Relaxed point defects in InScO6Sr4Se2Cu2 (P21/m)

Each is one defect in a periodic cell, named by the atoms that it adds and removes. Nearby atoms may have rearranged, and its site needn't be the most stable one. Unless it was free, the lattice is the bulk crystal's, which may come from another functional.

Sc in place of one Se atom (Cu16In8O48Sc9Se15Sr32, charge -1), loosely relaxed in r2SCAN:
128
Lattice="-11.6433 0 -0.0062 -5.8217 11.5784 -0.0031 0.0192 0 -15.7308" pbc="T T T"
Cu -7.422 2.803 -15.732
Cu -13.019 5.815 -15.727
Cu -10.189 5.781 -15.718
Cu -13.256 8.736 -15.709
Cu -4.396 8.749 -15.73
Cu -9.957 8.763 -15.725
Cu -10.363 11.43 -15.73
Cu -9.255 0.861 -15.455
Cu -2.396 0.937 -15.542
Cu -12.837 2.889 -15.518
Cu -10.364 2.863 -15.515
Sc -11.678 0.331 -14.986
Se -11.603 7.361 -14.357
Se -8.489 10.323 -14.358
Se -5.806 1.479 -14.317
Se -8.666 4.413 -14.302
Se -2.899 4.403 -14.325
Se -5.794 7.265 -14.25
Se -14.687 10.297 -14.317
Sr -5.814 4.349 -12.767
Sr -11.605 4.38 -12.828
Sr -14.537 7.227 -12.809
Sr -8.68 7.22 -12.778
Sr -11.624 10.159 -12.765
Sr -8.605 1.47 -12.654
Sr -2.985 1.477 -12.709
Sr -5.822 9.89 -12.504
In -11.651 1.327 -11.858
O -10.138 8.696 -11.416
O -10.159 2.901 -11.335
O -4.346 2.938 -11.318
O -1.452 2.901 -11.264
O -4.318 5.744 -11.329
O -13.098 5.774 -11.28
O -10.137 5.776 -11.323
O -13.087 8.711 -11.317
O -10.168 11.536 -11.258
O -7.289 5.752 -11.153
O -15.923 8.619 -11.236
O -7.264 2.916 -11.144
O -7.31 8.624 -11.069
O -15.935 11.513 -11.08
O -13.067 11.547 -11.076
In -11.624 7.227 -10.982
Sc -8.744 4.332 -10.863
Sc -2.878 4.339 -10.937
O -7.31 11.502 -10.941
In -5.774 1.451 -10.777
In -5.786 7.176 -10.788
Sc -14.52 10.095 -10.815
Sc -8.764 10.106 -10.798
Sr -11.632 3.984 -9.26
Sr -9.072 1.536 -9.229
Sr -2.74 1.542 -9.2
Sr -5.642 4.307 -9.169
Sr -14.593 7.253 -9.163
Sr -8.902 7.273 -9.183
Sr -11.602 10.004 -9.191
Sr -5.737 10.565 -9.173
O -2.932 4.24 -8.95
O -9.013 4.2 -8.917
O -11.463 7.451 -8.914
O -14.632 9.907 -8.874
O -9.033 9.9 -8.865
O -11.508 1.52 -8.759
O -5.385 1.668 -8.769
O -5.434 6.953 -8.776
O -11.871 4.538 -6.898
O -6.1 4.507 -6.871
O -11.927 10.025 -6.891
O -6.063 10.286 -6.853
O -8.607 1.294 -6.849
O -2.607 1.286 -6.806
O -14.317 7.077 -6.779
O -8.578 7.079 -6.805
Sr -8.654 4.395 -6.554
Sr -11.728 7.181 -6.586
Sr -5.907 1.432 -6.523
Sr -2.777 4.408 -6.538
Sr -5.908 7.154 -6.51
Sr -14.454 10.179 -6.521
Sr -8.635 10.22 -6.527
Sr -11.711 1.39 -6.426
Sc -8.745 1.436 -4.876
Sc -2.898 1.444 -4.857
In -11.647 4.365 -4.826
In -5.834 4.364 -4.809
Sc -14.532 7.229 -4.822
Sc -8.73 7.23 -4.835
In -11.654 10.083 -4.837
In -5.834 10.137 -4.784
O -4.356 2.882 -4.733
O -10.182 11.573 -4.706
O -10.181 2.883 -4.607
O -7.312 2.881 -4.576
O -15.985 8.67 -4.598
O -10.187 0.03 -4.486
O -1.476 2.893 -4.477
O -10.162 5.809 -4.475
O -4.348 5.818 -4.488
O -10.16 8.652 -4.504
O -7.301 8.662 -4.46
O -13.133 11.563 -4.525
O -7.3 5.828 -4.364
O -13.126 8.644 -4.375
O -1.478 0.027 -4.341
O -13.124 5.807 -4.347
Sr -5.855 1.429 -3.091
Sr -8.736 4.353 -2.951
Sr -11.661 1.489 -2.891
Sr -2.924 4.36 -2.933
Sr -11.638 7.219 -2.918
Sr -5.821 7.245 -2.929
Sr -14.573 10.137 -2.949
Sr -8.736 10.125 -2.946
Se -3.196 1.481 -1.868
Se -8.543 1.483 -1.813
Se -5.827 4.304 -1.463
Se -11.648 10.035 -1.488
Se -11.626 4.361 -1.435
Se -8.691 7.247 -1.434
Se -14.613 7.252 -1.428
Se -5.813 10.193 -1.434
Cu -4.246 2.85 -0.047
Cu -7.182 5.788 -0.014
Cu -4.438 5.76 -0.015
Cu -7.199 8.686 -0.008
Cu -12.907 11.474 -0.014

Sc in place of one Se atom (Cu16In8O48Sc9Se15Sr32, charge -3), loosely relaxed in r2SCAN:
128
Lattice="-11.6433 0 -0.0062 -5.8217 11.5784 -0.0031 0.0192 0 -15.7308" pbc="T T T"
Cu -9.742 5.444 -15.335
Cu -9.738 2.984 -15.129
Cu -7.319 5.318 -15.044
Cu -7.387 2.942 -14.916
Se -2.897 4.311 -14.511
Se -5.632 1.301 -14.4
Se -11.672 7.331 -14.384
Se -14.55 10.134 -14.397
Se -11.675 1.389 -14.306
Se -5.816 7.261 -14.311
Se -8.668 10.16 -14.306
Sr -11.85 4.352 -13.125
Sr -8.761 7.472 -13.067
Sc -8.808 4.393 -12.96
Sr -14.551 7.219 -12.94
Sr -5.808 10.121 -12.853
Sr -8.597 1.128 -12.809
Sr -2.86 1.406 -12.792
Sr -5.469 4.153 -12.842
Sr -11.648 10.15 -12.822
O -10.049 5.686 -11.878
O -13.062 5.742 -11.469
O -9.627 2.924 -11.432
O -4.427 8.619 -11.371
O -10.146 11.55 -11.366
O -12.89 2.965 -11.318
O -7.249 5.284 -11.33
O -4.269 5.719 -11.321
O -13.161 8.571 -11.342
O -7.348 8.593 -11.267
O -10.173 8.696 -11.309
O -15.985 11.484 -11.279
In -11.564 7.142 -11.15
O -4.055 2.836 -11.121
In -5.885 7.071 -11.115
O -13.109 11.334 -11.107
O -7.223 11.56 -11.081
In -11.472 1.506 -10.97
Sc -8.74 10.158 -10.97
In -5.971 1.594 -10.895
Sc -2.771 4.341 -10.913
Sc -14.577 9.962 -10.948
Sc -8.535 4.153 -10.158
Sr -3.048 1.281 -9.269
Sr -14.465 7.231 -9.259
Sr -5.782 9.863 -9.323
Sr -11.58 10.123 -9.294
Sr -5.454 4.471 -9.151
Sr -8.856 7.449 -9.198
Sr -8.762 1.064 -9.119
Sr -11.759 4.442 -9.148
O -2.823 4.601 -8.954
O -5.829 7.125 -8.998
O -11.737 7.213 -9.034
O -14.796 9.908 -8.973
O -8.869 10.097 -8.976
O -5.438 1.024 -8.868
O -11.186 1.783 -8.923
O -9.496 5.188 -8.839
O -7.611 3.239 -8.699
O -11.988 9.825 -6.959
O -6.004 9.973 -6.966
O -2.628 1.669 -6.92
O -8.6 1.01 -6.782
O -11.949 4.353 -6.826
O -5.632 4.579 -6.828
O -14.476 7.236 -6.809
O -8.547 7.425 -6.812
Sr -6.015 1.605 -6.657
Sr -8.573 4.423 -6.711
Sr -11.713 1.676 -6.59
Sr -11.772 7.248 -6.606
Sr -5.847 7.241 -6.566
Sr -14.525 10.016 -6.554
Sr -2.855 4.406 -6.504
Sr -8.625 10.068 -6.541
Sc -2.917 1.49 -4.965
Sc -8.752 1.398 -4.859
In -11.692 10.144 -4.912
In -5.841 10.158 -4.872
O -4.39 0.06 -4.847
Sc -14.57 7.263 -4.805
Sc -8.739 7.286 -4.842
O -10.175 2.884 -4.696
O -7.309 2.891 -4.699
In -11.662 4.383 -4.747
In -5.799 4.393 -4.738
O -1.523 0.029 -4.586
O -4.337 2.894 -4.551
O -10.184 5.864 -4.555
O -16.01 8.699 -4.562
O -10.173 8.73 -4.582
O -10.218 0.026 -4.488
O -7.321 5.842 -4.525
O -13.144 5.851 -4.461
O -7.3 0.02 -4.395
O -1.492 2.883 -4.447
O -4.342 5.869 -4.414
O -13.149 8.685 -4.416
O -7.313 8.709 -4.435
Sr -11.673 1.472 -2.995
Sr -5.848 1.479 -3.016
Sr -8.756 4.385 -2.955
Sr -8.771 10.156 -3.003
Sr -2.923 4.361 -2.922
Sr -11.643 7.288 -2.949
Sr -5.871 7.283 -2.93
Sr -14.586 10.172 -2.93
Se -2.954 1.441 -1.589
Se -8.795 1.542 -1.599
Se -5.893 4.356 -1.588
Se -11.669 4.368 -1.525
Se -14.649 7.289 -1.47
Se -8.77 7.325 -1.483
Se -11.685 10.21 -1.527
Se -5.849 10.219 -1.504
Cu -13.033 2.785 -0.158
Cu -4.534 2.907 -0.178
Cu -13.041 5.892 -0.182
Cu -1.509 0.082 -0.091
Cu -10.136 0.154 -0.066
Cu -7.407 0.243 -0.096
Cu -4.565 5.767 -0.092
Cu -13.094 8.686 -0.104
Cu -7.251 8.738 -0.102
Cu -10.239 8.771 -0.111
Cu -10.06 11.485 -0.109
Cu -4.501 8.762 -0.015

Sc in place of one Se atom (Cu16In8O48Sc9Se15Sr32, charge +2, atomic moments summing to 0.6 μB), relaxed in r2SCAN:
128
Lattice="-11.6433 0 -0.0062 -5.8217 11.5784 -0.0031 0.0192 0 -15.7308" pbc="T T T"
Cu -10.37 0.253 -15.541
Cu -12.816 2.72 -15.541
Cu -10.36 2.719 -15.518
Cu -1.16 0.268 -15.334
Se -5.781 1.436 -14.444
Se -8.698 4.427 -14.367
Se -2.803 4.294 -14.28
Se -5.753 7.122 -14.301
Se -11.669 7.373 -14.331
Se -8.69 10.107 -14.275
Se -14.6 10.191 -14.278
Sc -11.398 1.679 -13.172
Sr -3.13 1.356 -12.986
Sr -8.41 1.485 -13.009
Sr -11.566 4.668 -13.002
Sr -5.868 9.873 -12.994
Sr -5.777 4.327 -12.871
Sr -14.549 7.238 -12.846
Sr -8.717 7.27 -12.817
Sr -11.624 10.135 -12.818
O -10.561 0.198 -11.924
O -12.87 2.542 -11.929
O -10.189 2.865 -11.85
O -7.376 0.025 -11.261
O -4.261 2.843 -11.339
O -7.249 2.923 -11.344
O -13.068 5.721 -11.31
O -7.279 5.726 -11.273
O -10.148 5.779 -11.267
O -10.204 8.707 -11.35
O -4.389 8.72 -11.333
O -4.258 5.703 -11.198
O -7.31 8.703 -11.195
O -10.178 11.523 -11.189
Sc -8.757 4.293 -11.058
O -13.213 8.72 -11.095
Sc -2.826 4.247 -11.047
In -5.814 7.179 -10.969
In -11.656 7.254 -10.966
Sc -14.635 10.182 -11.001
In -5.823 1.435 -10.939
Sc -8.767 10.083 -10.711
In -11.686 1.39 -10.519
O -7.348 11.55 -10.281
Sr -14.599 7.118 -9.268
Sr -5.968 4.313 -9.237
Sr -8.857 7.171 -9.178
Sr -11.629 9.95 -9.186
Sr -8.592 1.53 -9.081
Sr -3.199 1.513 -9.121
O -2.602 4.047 -9.087
O -8.742 4.228 -9.057
Sr -11.555 4.48 -9.117
Sr -5.806 9.826 -9.145
O -14.951 10.438 -9.073
O -5.791 1.686 -8.861
O -11.534 7.225 -8.871
O -5.605 7.244 -8.88
O -9.138 9.71 -8.814
O -11.054 2.025 -8.745
O -6.002 4.418 -6.864
O -14.396 7 -6.879
O -12.021 10.398 -6.913
O -6.036 10.397 -6.887
O -2.746 1.358 -6.788
O -11.747 4.549 -6.799
O -8.549 6.919 -6.818
O -8.534 1.388 -6.719
Sr -2.72 4.353 -6.551
Sr -14.548 10.32 -6.568
Sr -11.666 1.416 -6.477
Sr -8.654 4.336 -6.527
Sr -5.893 7.017 -6.499
Sr -11.717 7.132 -6.466
Sr -8.637 10.201 -6.492
Sr -5.921 1.422 -6.45
Sc -14.553 7.22 -4.902
Sc -8.72 7.202 -4.86
Sc -2.892 1.438 -4.81
In -5.807 4.322 -4.755
In -11.676 10.141 -4.847
In -5.831 10.14 -4.818
Sc -8.711 1.455 -4.737
In -11.621 4.353 -4.711
O -10.175 8.664 -4.725
O -4.354 8.66 -4.626
O -10.163 0.016 -4.49
O -4.339 0.005 -4.513
O -10.156 2.876 -4.485
O -4.325 2.857 -4.502
O -1.459 2.873 -4.473
O -4.34 5.807 -4.513
O -13.131 8.652 -4.518
O -7.309 8.668 -4.526
O -7.277 2.866 -4.401
O -13.125 5.815 -4.4
O -10.155 5.823 -4.406
O -7.282 5.804 -4.38
O -7.299 0.025 -4.324
O -1.471 0.026 -4.345
Sr -5.811 7.264 -2.953
Sr -11.645 1.438 -2.871
Sr -5.792 1.432 -2.876
Sr -2.894 4.336 -2.923
Sr -8.727 4.351 -2.883
Sr -11.656 7.256 -2.944
Sr -14.578 10.117 -2.942
Sr -8.721 10.141 -2.935
Se -5.784 4.407 -1.491
Se -14.563 7.247 -1.494
Se -8.715 7.292 -1.513
Se -11.637 10.068 -1.499
Se -8.739 1.465 -1.357
Se -11.632 4.365 -1.365
Se -2.862 1.437 -1.305
Se -5.807 10.151 -1.302
Cu -7.256 3.029 -0.098
Cu -4.351 3.03 -0.089
Cu -7.307 5.828 -0.07
Cu -10.174 5.937 -0.09
Cu -13.107 11.435 -0.106
Cu -10.183 11.425 -0.09
Cu -4.224 5.718 -0.009
Cu -13.137 5.872 -0.025
Cu -15.969 8.607 -0.016
Cu -7.261 8.601 -0.013
Cu -10.101 8.703 -0.026
Cu -13.244 8.759 -0.014

Sc in place of one Se atom (Cu16In8O48Sc9Se15Sr32, charge -2, atomic moments summing to 0.6 μB), relaxed in r2SCAN:
128
Lattice="-11.6433 0 -0.0062 -5.8217 11.5784 -0.0031 0.0192 0 -15.7308" pbc="T T T"
Cu -10.026 5.734 -15.537
Cu -7.2 2.829 -15.415
Cu -9.461 3.473 -14.948
Cu -7.721 5.14 -14.932
Se -2.951 4.313 -14.533
Se -11.719 7.411 -14.444
Se -14.65 10.092 -14.37
Se -8.627 10.221 -14.359
Se -5.673 1.26 -14.341
Se -11.528 1.538 -14.286
Se -6.002 7.068 -14.293
Sr -11.907 4.459 -13.187
Sr -8.875 7.55 -13.116
Sr -8.575 1.196 -12.876
Sr -5.523 4.116 -12.874
Sr -14.61 7.222 -12.948
Sr -5.823 10.133 -12.883
Sr -2.853 1.428 -12.808
Sr -11.67 10.172 -12.798
Sc -8.874 4.508 -12.629
O -10.168 5.789 -11.873
O -13.125 5.799 -11.515
O -13.193 8.602 -11.364
O -7.383 8.586 -11.35
O -4.464 8.629 -11.388
O -10.145 11.562 -11.359
O -12.854 3.026 -11.342
O -9.535 2.958 -11.303
O -7.316 5.222 -11.279
O -4.325 5.702 -11.323
O -10.207 8.726 -11.283
O -15.975 11.524 -11.341
O -4.047 2.84 -11.162
In -5.921 7.069 -11.162
O -7.226 11.57 -11.162
In -11.624 7.189 -11.113
O -13.126 11.371 -11.121
In -11.483 1.518 -11.02
Sc -14.604 9.987 -10.981
Sc -8.74 10.165 -10.979
Sc -2.771 4.354 -10.94
In -5.955 1.601 -10.841
Sc -8.364 3.996 -9.943
Sr -3 1.293 -9.267
Sr -5.823 9.878 -9.323
Sr -11.553 10.16 -9.292
Sr -11.717 4.431 -9.179
Sr -14.402 7.245 -9.249
Sr -8.75 7.4 -9.225
Sr -8.835 0.979 -9.115
Sr -5.381 4.534 -9.138
O -11.239 1.709 -8.955
O -2.788 4.601 -8.977
O -11.81 7.149 -9.016
O -5.981 7.117 -9.031
O -14.826 9.929 -9
O -8.779 10.097 -8.99
O -5.377 0.997 -8.858
O -9.425 5.134 -8.829
O -7.515 3.139 -8.438
O -11.965 9.786 -6.974
O -5.974 9.945 -6.957
O -2.599 1.674 -6.919
O -8.74 0.971 -6.773
Sr -6.117 1.796 -6.779
O -11.77 4.296 -6.829
O -5.385 4.558 -6.829
O -14.519 7.236 -6.814
O -8.606 7.438 -6.819
Sr -11.686 1.634 -6.593
Sr -8.818 4.43 -6.583
Sr -5.851 7.234 -6.574
Sr -11.735 7.254 -6.593
Sr -14.522 9.985 -6.565
Sr -8.601 10.063 -6.551
Sr -2.811 4.391 -6.516
Sc -2.908 1.482 -4.974
Sc -8.75 1.371 -4.855
In -11.677 10.155 -4.937
In -5.822 10.154 -4.863
In -5.773 4.386 -4.773
Sc -14.568 7.249 -4.81
Sc -8.731 7.289 -4.843
O -4.326 0.011 -4.747
O -7.323 2.911 -4.716
In -11.659 4.36 -4.721
O -1.481 0.044 -4.595
O -10.163 2.864 -4.62
O -10.146 5.825 -4.573
O -7.291 5.84 -4.576
O -10.188 8.698 -4.58
O -4.365 8.681 -4.552
O -4.328 2.875 -4.519
O -13.127 5.842 -4.503
O -10.198 0.01 -4.394
O -7.292 0.016 -4.414
O -1.49 2.88 -4.429
O -13.147 8.682 -4.439
O -7.309 8.709 -4.441
O -4.329 5.853 -4.342
Sr -5.818 1.459 -3.056
Sr -11.656 1.461 -2.971
Sr -8.727 4.356 -2.951
Sr -11.638 7.284 -2.974
Sr -8.759 10.173 -3.021
Sr -2.92 4.339 -2.912
Sr -5.855 7.267 -2.945
Sr -14.568 10.155 -2.93
Se -11.649 10.196 -1.577
Se -2.906 1.42 -1.542
Se -8.724 1.523 -1.465
Se -5.894 4.325 -1.514
Se -11.644 4.373 -1.528
Se -14.609 7.296 -1.482
Se -8.782 7.297 -1.523
Se -5.831 10.156 -1.463
Cu -4.526 2.793 -0.189
Cu -13.044 5.872 -0.2
Cu -10.166 8.82 -0.172
Cu -7.357 0.007 -0.103
Cu -10.212 0.092 -0.092
Cu -13.027 2.811 -0.128
Cu -4.509 5.86 -0.106
Cu -7.28 8.682 -0.105
Cu -13.126 8.84 -0.113
Cu -10.131 11.514 -0.119
Cu -1.343 0.16 -0.02
Cu -4.574 8.53 -0.005

Sc in place of one Sr atom (Cu16In8O48Sc9Se16Sr31, charge +1), relaxed in r2SCAN:
128
Lattice="-11.6433 0 -0.0062 -5.8217 11.5784 -0.0031 0.0192 0 -15.7308" pbc="T T T"
Cu -10.219 0.079 -15.729
Cu -10.164 2.899 -15.721
Cu -10.172 5.787 -15.734
Se -5.821 1.478 -14.303
Se -11.636 7.229 -14.313
Se -5.829 7.201 -14.28
Se -14.557 10.149 -14.317
Se -8.699 10.131 -14.31
Se -11.673 1.502 -14.211
Se -2.86 4.325 -14.237
Se -8.709 4.369 -14.237
Sr -2.983 1.386 -12.911
Sr -8.707 1.46 -12.82
Sr -5.765 4.341 -12.784
Sr -14.547 7.226 -12.824
Sr -8.726 7.242 -12.793
Sr -11.641 10.099 -12.827
Sr -5.796 10.115 -12.843
Sr -11.626 4.424 -12.722
O -10.16 2.915 -11.365
O -15.961 8.697 -11.364
O -4.173 2.868 -11.25
O -4.382 5.733 -11.31
O -10.147 5.788 -11.287
O -13.18 5.852 -11.279
O -10.133 8.695 -11.335
O -7.26 8.748 -11.257
O -16.001 11.531 -11.324
O -10.179 11.539 -11.349
O -7.309 0.024 -11.225
O -1.547 0.121 -11.174
O -7.256 2.975 -11.161
O -13.08 8.733 -11.241
In -11.606 1.437 -10.984
In -5.787 1.462 -10.979
O -7.348 5.799 -10.89
In -11.642 7.225 -10.881
In -5.805 7.243 -10.915
Sc -14.539 10.12 -10.949
Sc -8.736 10.137 -10.942
Sc -8.791 4.337 -10.843
Sc -2.858 4.403 -10.74
O -12.852 3.128 -10.476
Sr -8.648 1.322 -9.188
Sr -3.039 1.35 -9.242
Sr -5.719 4.303 -9.234
Sr -14.646 7.287 -9.189
Sr -8.857 7.377 -9.227
Sr -5.677 10.038 -9.213
Sr -11.58 10.103 -9.226
Sc -11.31 3.597 -8.994
O -14.672 10.141 -8.962
O -8.885 10.111 -8.963
O -5.635 1.482 -8.879
O -9.294 4.051 -8.892
O -5.531 7.516 -8.853
O -11.175 1.592 -8.834
O -3.298 4.62 -8.842
O -11.386 7.579 -8.846
O -11.86 4.042 -7.131
O -6.154 4.49 -6.919
O -8.497 7.184 -6.851
O -6.008 10.268 -6.873
O -8.439 1.258 -6.796
O -2.707 1.294 -6.844
O -14.324 7.366 -6.819
O -11.826 10.179 -6.833
Sr -11.692 1.28 -6.471
Sr -5.869 1.312 -6.515
Sr -8.63 4.372 -6.537
Sr -2.818 4.352 -6.548
Sr -5.895 7.172 -6.547
Sr -11.713 7.374 -6.535
Sr -14.433 10.131 -6.543
Sr -8.611 10.16 -6.55
In -11.627 4.283 -4.966
Sc -2.884 1.414 -4.87
Sc -14.528 7.238 -4.865
Sc -8.703 7.215 -4.879
Sc -8.685 1.402 -4.843
In -5.829 4.328 -4.847
In -5.805 10.105 -4.78
O -10.142 2.848 -4.653
O -4.322 2.868 -4.663
O -10.165 5.759 -4.714
In -11.631 10.12 -4.732
O -13.091 5.752 -4.615
O -4.324 5.785 -4.616
O -10.151 8.63 -4.57
O -10.152 0.005 -4.507
O -4.322 0.009 -4.507
O -7.278 2.849 -4.453
O -1.443 2.841 -4.51
O -15.968 8.646 -4.525
O -7.283 8.639 -4.473
O -1.459 0.003 -4.401
O -7.306 5.785 -4.398
O -13.093 8.628 -4.398
O -7.281 0 -4.338
Sr -8.735 4.306 -2.968
Sr -2.887 4.312 -3.003
Sr -11.622 7.169 -2.982
Sr -5.808 7.205 -2.952
Sr -11.626 1.437 -2.942
Sr -5.796 1.449 -2.922
Sr -14.55 10.104 -2.907
Sr -8.713 10.107 -2.935
Se -11.617 4.312 -1.487
Se -5.786 4.326 -1.471
Se -14.525 7.17 -1.479
Se -8.739 7.184 -1.509
Se -11.602 10.088 -1.462
Se -2.903 1.44 -1.449
Se -8.729 1.454 -1.418
Se -5.804 10.087 -1.415
Cu -1.371 0.002 -0.007
Cu -1.461 2.902 -0.008
Cu -7.314 2.977 -0.006
Cu -4.317 2.957 -0.01
Cu -13.066 5.714 -0.012
Cu -7.288 5.776 -0.015
Cu -4.358 5.789 -0.003
Cu -15.964 8.603 -0.015
Cu -10.14 8.605 -0.015
Cu -7.332 8.607 -0.004
Cu -13.123 8.682 -0.018
Cu -13.056 11.508 -0.019
Cu -10.218 11.577 -0.014

Sc in place of one Cu atom (Cu15In8O48Sc9Se16Sr32, charge +2), relaxed in r2SCAN:
128
Lattice="-11.6433 0 -0.0062 -5.8217 11.5784 -0.0031 0.0192 0 -15.7308" pbc="T T T"
Cu -4.337 2.911 -15.731
Cu -10.179 3 -15.731
Cu -4.333 8.574 -15.728
Cu -7.133 3.025 -15.646
Cu -7.382 8.542 -15.645
Se -11.669 1.473 -14.351
Se -5.807 1.439 -14.284
Se -8.712 4.354 -14.278
Se -2.893 4.354 -14.272
Se -11.628 7.222 -14.282
Se -5.807 7.219 -14.277
Se -14.49 10.098 -14.344
Se -8.709 10.133 -14.283
Sr -2.911 1.447 -12.792
Sr -11.637 4.371 -12.783
Sr -5.806 4.353 -12.776
Sr -14.529 7.2 -12.782
Sr -8.715 7.222 -12.776
Sr -11.608 10.124 -12.795
Sr -8.672 1.48 -12.736
Sr -5.855 10.094 -12.735
O -10.153 2.918 -11.395
O -4.331 2.91 -11.37
O -15.969 8.699 -11.397
O -10.147 8.704 -11.37
O -1.459 2.904 -11.297
O -13.116 8.705 -11.298
O -15.977 11.553 -11.311
O -10.154 11.553 -11.279
O -7.285 2.917 -11.234
O -10.16 5.771 -11.244
O -4.327 5.757 -11.236
O -7.291 8.693 -11.23
O -13.109 11.554 -11.201
O -7.282 11.555 -11.189
O -13.106 5.765 -11.137
O -7.285 5.767 -11.14
In -11.623 1.447 -10.944
In -5.803 1.442 -10.944
Sc -8.735 4.339 -10.883
Sc -2.9 4.315 -10.89
In -11.634 7.249 -10.932
In -5.799 7.229 -10.915
Sc -14.553 10.122 -10.913
Sc -8.734 10.125 -10.9
Sr -8.82 1.533 -9.192
Sr -3.007 1.503 -9.203
Sr -11.557 4.242 -9.225
Sr -5.723 4.221 -9.224
Sr -14.634 7.318 -9.215
Sr -8.833 7.335 -9.212
Sr -5.727 10.032 -9.206
Sr -11.555 10.053 -9.221
O -14.717 9.97 -8.952
O -5.596 1.636 -8.871
O -11.404 1.658 -8.879
O -8.919 4.147 -8.927
O -3.059 4.119 -8.931
O -11.423 7.49 -8.865
O -5.563 7.477 -8.854
O -8.904 9.985 -8.937
O -6.049 4.537 -6.904
O -11.841 4.563 -6.904
O -11.875 10.376 -6.903
O -6.03 10.373 -6.894
O -8.562 1.264 -6.816
O -2.722 1.254 -6.829
O -14.375 7.041 -6.845
O -8.534 7.078 -6.839
Sr -11.72 1.36 -6.561
Sr -8.631 4.436 -6.56
Sr -2.792 4.409 -6.56
Sr -14.441 10.216 -6.578
Sr -8.623 10.211 -6.56
Sr -5.897 1.36 -6.544
Sr -11.718 7.143 -6.548
Sr -5.888 7.118 -6.546
Sc -8.721 1.436 -4.857
Sc -2.899 1.432 -4.873
Sc -14.542 7.215 -4.888
Sc -8.711 7.24 -4.877
In -5.825 4.335 -4.833
In -11.634 4.356 -4.835
In -11.641 10.142 -4.841
In -5.817 10.138 -4.831
O -10.162 2.875 -4.569
O -4.34 2.867 -4.608
O -15.982 8.662 -4.599
O -10.159 8.671 -4.616
O -10.16 0.018 -4.458
O -4.337 0.019 -4.5
O -7.298 2.868 -4.474
O -1.473 2.877 -4.532
O -10.15 5.816 -4.516
O -4.343 5.802 -4.514
O -13.109 8.656 -4.543
O -7.284 8.668 -4.478
O -7.297 0.025 -4.357
O -1.476 0.019 -4.358
O -13.118 5.811 -4.391
O -7.294 5.813 -4.404
Sr -11.674 1.496 -3.024
Sr -5.788 1.458 -2.971
Sr -2.919 4.341 -2.98
Sr -8.724 4.368 -2.976
Sr -11.628 7.24 -2.985
Sr -5.819 7.217 -2.978
Sr -14.521 10.078 -3.033
Sr -8.758 10.122 -2.974
Se -2.914 1.459 -1.464
Se -11.625 4.349 -1.485
Se -5.802 4.341 -1.473
Se -14.566 7.232 -1.488
Se -8.748 7.239 -1.48
Se -11.634 10.125 -1.469
Se -8.701 1.499 -1.415
Se -5.852 10.081 -1.404
Cu -1.562 3.046 -0.102
Cu -12.988 8.543 -0.112
Sc -10.18 -0.001 -0.019
Cu -7.181 0 -0.01
Cu -4.363 0 -0.002
Cu -1.562 0 -0.007
Cu -13.102 5.787 -0.012
Cu -10.179 5.799 -0.008
Cu -7.282 5.786 -0.01
Cu -4.359 5.785 -0.003
Cu -10.195 8.664 -0.004
